Relaxed surfaces of TiAlGe2Ru4 (I4/mmm)

Miller indices refer to the conventional cell with roughly a = 6.0 Å, c = 6.0 Å. A slab's termination, or an adsorbate's site, needn't be the most stable one. Unless it was free, the lattice is the bulk crystal's, which may come from another functional.

A (101) slab (3 Al, 6 Ge, 12 Ru and 3 Ti atoms), relaxed in r2SCAN with the first 12 atoms held:
24
Lattice="5.2016 0 0 1.7537 4.897 0 0 0 25.3325" pbc="T T F"
Ge 1.841 1.296 6.051
Al 5.132 3.613 6.118
Ru 4.379 1.154 6.161
Ru 2.563 3.733 6.161
Ti 3.435 2.419 8.149
Ge 6.937 4.884 8.235
Ru 6.045 2.43 8.261
Ru 4.326 4.872 8.261
Al 1.694 1.193 10.353
Ru 4.295 1.193 10.353
Ru 2.571 3.641 10.353
Ge 5.172 3.641 10.353
Ti 6.895 4.854 12.447
Ge 3.415 2.405 12.49
Ru 6.014 2.407 12.479
Ru 4.293 4.851 12.479
Ge 1.653 1.164 14.586
Ru 4.259 1.17 14.598
Ru 2.538 3.615 14.598
Al 5.153 3.628 14.598
Ru 5.993 2.345 16.635
Ru 4.229 4.851 16.635
Ti 3.443 2.424 16.707
Ge 6.803 4.79 16.905

A (101) slab with C added as an adsorbate (9 Al, 1 C, 18 Ge, 36 Ru and 9 Ti atoms), relaxed in r2SCAN with the first 36 atoms held:
73
Lattice="6.9553 4.897 0 -1.6941 9.794 0 0 0 25.3325" pbc="T T F"
Ge 1.841 1.296 6.051
Al -0.07 3.613 6.118
Al 5.132 3.613 6.118
Ge 3.594 6.193 6.051
Al 1.684 8.51 6.118
Ge 5.348 11.09 6.051
Ru 2.563 3.733 6.161
Ru 0.931 6.051 6.161
Ru 6.133 6.051 6.161
Ru -0.885 8.63 6.161
Ru 4.317 8.63 6.161
Ru 2.685 10.948 6.161
Ti 3.435 2.419 8.149
Ti -0.013 7.316 8.149
Ti 5.189 7.316 8.149
Ge 1.736 4.884 8.235
Ge 6.937 4.884 8.235
Ge 3.489 9.781 8.235
Ru 0.844 2.43 8.261
Ru 4.326 4.872 8.261
Ru 2.597 7.327 8.261
Ru 0.878 9.769 8.261
Ru 6.08 9.769 8.261
Ru 4.351 12.224 8.261
Al 1.694 1.193 10.353
Ge -0.03 3.641 10.353
Ru 2.571 3.641 10.353
Ge 5.172 3.641 10.353
Ru 0.847 6.09 10.353
Al 3.448 6.09 10.353
Ru 6.049 6.09 10.353
Ru -0.877 8.538 10.353
Ge 1.724 8.538 10.353
Ru 4.325 8.538 10.353
Ru 2.601 10.987 10.353
Al 5.202 10.987 10.353
Ti 1.694 4.848 12.44
Ti 3.441 9.755 12.44
Ru 0.82 2.4 12.499
Ge 3.42 2.409 12.5
Ru 4.293 4.849 12.481
Ti 6.889 4.851 12.455
Ge -0.034 7.307 12.481
Ru 2.564 7.309 12.465
Ge 5.173 7.299 12.481
Ru 6.051 9.744 12.465
Ru 0.841 9.757 12.499
Ru 4.318 12.202 12.481
Ge 3.391 6.083 14.543
Ge 5.175 10.937 14.543
Ge 1.658 1.168 14.595
Al -0.055 3.628 14.578
Ru 2.553 3.647 14.639
Al 5.137 3.618 14.602
Ru 5.982 6.049 14.639
Ru 0.814 6.073 14.583
Ru -0.939 8.49 14.639
Al 1.703 8.52 14.578
Ru 4.297 8.513 14.583
Ru 2.599 10.969 14.639
Ru 0.765 2.412 16.634
Ru 2.574 7.234 16.611
Ru 0.834 9.703 16.634
Ru 5.983 9.78 16.61
Ti -0.01 7.254 16.724
Ti 5.131 7.341 16.724
Ti 3.252 2.291 16.77
Ru 4.317 4.816 16.755
Ge 6.951 4.895 16.844
Ru 4.295 12.236 16.755
Ge 1.614 4.834 16.872
Ge 3.4 9.686 16.873
C 4.818 3.393 17.828

A (101) slab with C added as an adsorbate (9 Al, 1 C, 18 Ge, 36 Ru and 9 Ti atoms), relaxed in r2SCAN with the first 36 atoms held:
73
Lattice="6.9553 4.897 0 -1.6941 9.794 0 0 0 25.3325" pbc="T T F"
Ge 1.841 1.296 6.051
Al -0.07 3.613 6.118
Al 5.132 3.613 6.118
Ge 3.594 6.193 6.051
Al 1.684 8.51 6.118
Ge 5.348 11.09 6.051
Ru 2.563 3.733 6.161
Ru 0.931 6.051 6.161
Ru 6.133 6.051 6.161
Ru -0.885 8.63 6.161
Ru 4.317 8.63 6.161
Ru 2.685 10.948 6.161
Ti 3.435 2.419 8.149
Ti -0.013 7.316 8.149
Ti 5.189 7.316 8.149
Ge 1.736 4.884 8.235
Ge 6.937 4.884 8.235
Ge 3.489 9.781 8.235
Ru 0.844 2.43 8.261
Ru 4.326 4.872 8.261
Ru 2.597 7.327 8.261
Ru 0.878 9.769 8.261
Ru 6.08 9.769 8.261
Ru 4.351 12.224 8.261
Al 1.694 1.193 10.353
Ge -0.03 3.641 10.353
Ru 2.571 3.641 10.353
Ge 5.172 3.641 10.353
Ru 0.847 6.09 10.353
Al 3.448 6.09 10.353
Ru 6.049 6.09 10.353
Ru -0.877 8.538 10.353
Ge 1.724 8.538 10.353
Ru 4.325 8.538 10.353
Ru 2.601 10.987 10.353
Al 5.202 10.987 10.353
Ti 1.695 4.849 12.442
Ti 6.899 4.858 12.447
Ti 3.443 9.755 12.442
Ru 0.814 2.408 12.476
Ge 3.413 2.403 12.496
Ru 4.299 4.854 12.5
Ge -0.034 7.306 12.481
Ru 2.571 7.296 12.47
Ge 5.173 7.299 12.481
Ru 0.847 9.749 12.476
Ru 6.042 9.754 12.47
Ru 4.325 12.205 12.5
Ge 1.662 1.17 14.576
Al -0.069 3.645 14.55
Ru 2.517 3.599 14.632
Al 5.14 3.619 14.599
Ru 0.798 6.065 14.587
Ge 3.398 6.06 14.571
Ru 6.052 6.082 14.644
Ru -0.884 8.544 14.644
Al 1.714 8.5 14.55
Ru 4.285 8.501 14.587
Ge 5.157 10.95 14.571
Ru 2.543 10.95 14.632
Ru 4.216 4.891 16.629
Ru 2.528 7.276 16.62
Ru 6.008 9.721 16.62
Ru 4.332 12.114 16.629
Ru 0.813 2.332 16.74
Ti 0.003 7.261 16.717
Ti 5.143 7.348 16.717
Ru 0.775 9.773 16.74
Ti 3.553 2.502 16.807
Ge 6.715 4.728 16.828
Ge 1.605 4.822 16.865
Ge 3.387 9.679 16.865
C 1.937 1.364 17.841

A (101) slab with O added as an adsorbate (9 Al, 18 Ge, 1 O, 36 Ru and 9 Ti atoms), relaxed in r2SCAN with the first 36 atoms held:
73
Lattice="6.9553 4.897 0 -1.6941 9.794 0 0 0 25.3325" pbc="T T F"
Ge 1.841 1.296 6.051
Al -0.07 3.613 6.118
Al 5.132 3.613 6.118
Ge 3.594 6.193 6.051
Al 1.684 8.51 6.118
Ge 5.348 11.09 6.051
Ru 2.563 3.733 6.161
Ru 0.931 6.051 6.161
Ru 6.133 6.051 6.161
Ru -0.885 8.63 6.161
Ru 4.317 8.63 6.161
Ru 2.685 10.948 6.161
Ti 3.435 2.419 8.149
Ti -0.013 7.316 8.149
Ti 5.189 7.316 8.149
Ge 1.736 4.884 8.235
Ge 6.937 4.884 8.235
Ge 3.489 9.781 8.235
Ru 0.844 2.43 8.261
Ru 4.326 4.872 8.261
Ru 2.597 7.327 8.261
Ru 0.878 9.769 8.261
Ru 6.08 9.769 8.261
Ru 4.351 12.224 8.261
Al 1.694 1.193 10.353
Ge -0.03 3.641 10.353
Ru 2.571 3.641 10.353
Ge 5.172 3.641 10.353
Ru 0.847 6.09 10.353
Al 3.448 6.09 10.353
Ru 6.049 6.09 10.353
Ru -0.877 8.538 10.353
Ge 1.724 8.538 10.353
Ru 4.325 8.538 10.353
Ru 2.601 10.987 10.353
Al 5.202 10.987 10.353
Ru 0.814 2.408 12.475
Ge 3.416 2.405 12.491
Ru 4.296 4.849 12.482
Ti 1.698 4.852 12.455
Ti 6.894 4.854 12.45
Ge -0.032 7.303 12.482
Ru 2.567 7.305 12.479
Ge 5.17 7.301 12.482
Ru 0.848 9.749 12.475
Ru 6.049 9.748 12.479
Ti 3.446 9.756 12.455
Ru 4.319 12.203 12.482
Ge 1.648 1.161 14.563
Al -0.039 3.625 14.602
Ru 2.538 3.606 14.609
Al 5.149 3.625 14.611
Ru 0.812 6.066 14.596
Ge 3.408 6.065 14.573
Ru 6.013 6.079 14.601
Ru -0.899 8.509 14.602
Al 1.706 8.535 14.602
Ru 4.291 8.514 14.596
Ru 2.557 10.968 14.609
Ge 5.165 10.958 14.572
Ru 4.198 4.9 16.635
Ru 2.54 7.249 16.629
Ru 5.987 9.741 16.629
Ru 4.334 12.093 16.635
Ru 0.794 2.251 16.663
Ti 5.244 7.349 16.713
Ti 0.037 7.356 16.713
Ru 0.693 9.782 16.663
Ti 3.502 2.466 16.825
Ge 6.706 4.721 16.843
Ge 1.572 4.788 16.842
Ge 3.344 9.66 16.842
O 2.336 1.645 17.965

A (101) slab with O added as an adsorbate (9 Al, 18 Ge, 1 O, 36 Ru and 9 Ti atoms), relaxed in r2SCAN with the first 36 atoms held:
73
Lattice="6.9553 4.897 0 -1.6941 9.794 0 0 0 25.3325" pbc="T T F"
Ge 1.605 4.793 5.924
Ge 6.807 4.793 5.924
Ge 3.359 9.69 5.924
Ti 3.445 2.425 6.116
Ti -0.003 7.322 6.116
Ti 5.198 7.322 6.116
Ru 0.792 2.349 6.194
Ru 4.232 4.851 6.194
Ru 2.546 7.246 6.194
Ru 0.784 9.748 6.194
Ru 5.986 9.748 6.194
Ru 4.3 12.143 6.194
Ge 1.656 1.166 8.242
Al -0.049 3.628 8.232
Ru 2.54 3.614 8.23
Al 5.152 3.628 8.232
Ru 0.811 6.07 8.23
Ge 3.41 6.063 8.242
Ru 6.012 6.07 8.23
Ru -0.908 8.511 8.23
Al 1.705 8.525 8.232
Ru 4.294 8.511 8.23
Ru 2.565 10.967 8.23
Ge 5.164 10.96 8.242
Ru 0.817 2.406 10.353
Ge 3.418 2.406 10.353
Ti 1.694 4.855 10.353
Ru 4.295 4.855 10.353
Ti 6.896 4.855 10.353
Ge -0.03 7.303 10.353
Ru 2.571 7.303 10.353
Ge 5.172 7.303 10.353
Ru 0.847 9.752 10.353
Ti 3.448 9.752 10.353
Ru 6.049 9.752 10.353
Ru 4.325 12.2 10.353
Al 1.702 1.198 12.472
Ge -0.037 3.639 12.475
Ru 2.585 3.647 12.474
Ge 5.174 3.643 12.489
Ru 0.844 6.086 12.468
Al 3.457 6.086 12.483
Ru 6.046 6.085 12.472
Ru -0.882 8.537 12.472
Ge 1.719 8.532 12.475
Ru 4.32 8.536 12.468
Ru 2.611 10.998 12.474
Al 5.201 10.997 12.483
Ru 0.835 2.443 14.559
Ge 1.729 4.892 14.571
Ru 4.348 4.867 14.615
Ge 6.954 4.896 14.587
Ru 2.594 7.308 14.565
Ru 0.887 9.756 14.559
Ge 3.494 9.772 14.571
Ru 6.06 9.773 14.565
Ru 4.354 12.246 14.615
Ti 3.435 2.419 14.663
Ti -0.018 7.317 14.67
Ti 5.188 7.31 14.67
Ru 2.506 3.771 16.65
Ru 2.701 10.882 16.65
Ge 1.893 1.333 16.722
Al -0.098 3.636 16.703
Ru 0.885 6.047 16.652
Ru 6.23 6.085 16.704
Al 1.696 8.476 16.703
Ru 4.297 8.589 16.652
Ru -0.82 8.711 16.704
Al 4.969 3.499 16.84
Ge 3.606 6.176 16.775
Ge 5.336 11.107 16.775
O 6.159 4.336 17.802
